Relaxed crystal structures

LiFePt2 (P4/mmm), relaxed in r2SCAN:
{"group": "P4/mmm", "cell": {"a": 3.987, "c": 3.383}, "sites": [["Fe", "1a", 0, 0, 0], ["Li", "1c", 0.5, 0.5, 0], ["Pt", "2e", 0, 0.5, 0.5]]}

LiFePt2 (I4/mmm), relaxed in r2SCAN:
{"group": "I4/mmm", "cell": {"a": 4.023, "c": 6.66}, "sites": [["Fe", "2a", 0, 0, 0], ["Li", "2b", 0, 0, 0.5], ["Pt", "4d", 0, 0.5, 0.25]]}

FePt2Ag (P4/mmm), relaxed in r2SCAN:
{"group": "P4/mmm", "cell": {"a": 4.01, "c": 3.746}, "sites": [["Fe", "1a", 0, 0, 0], ["Ag", "1c", 0.5, 0.5, 0], ["Pt", "2e", 0, 0.5, 0.5]]}

LiFePt2 (Cmmm), relaxed in r2SCAN:
{"group": "Cmmm", "cell": {"a": 5.617, "b": 6.871, "c": 2.788}, "sites": [["Fe", "2a", 0, 0, 0], ["Li", "2b", 0.5, 0, 0], ["Pt", "4f", 0.25, 0.25, 0.5]]}

FePt2Cu (Cmmm), relaxed in r2SCAN:
{"group": "Cmmm", "cell": {"a": 5.551, "b": 7.045, "c": 2.802}, "sites": [["Fe", "2a", 0, 0, 0], ["Cu", "2b", 0.5, 0, 0], ["Pt", "4f", 0.25, 0.25, 0.5]]}
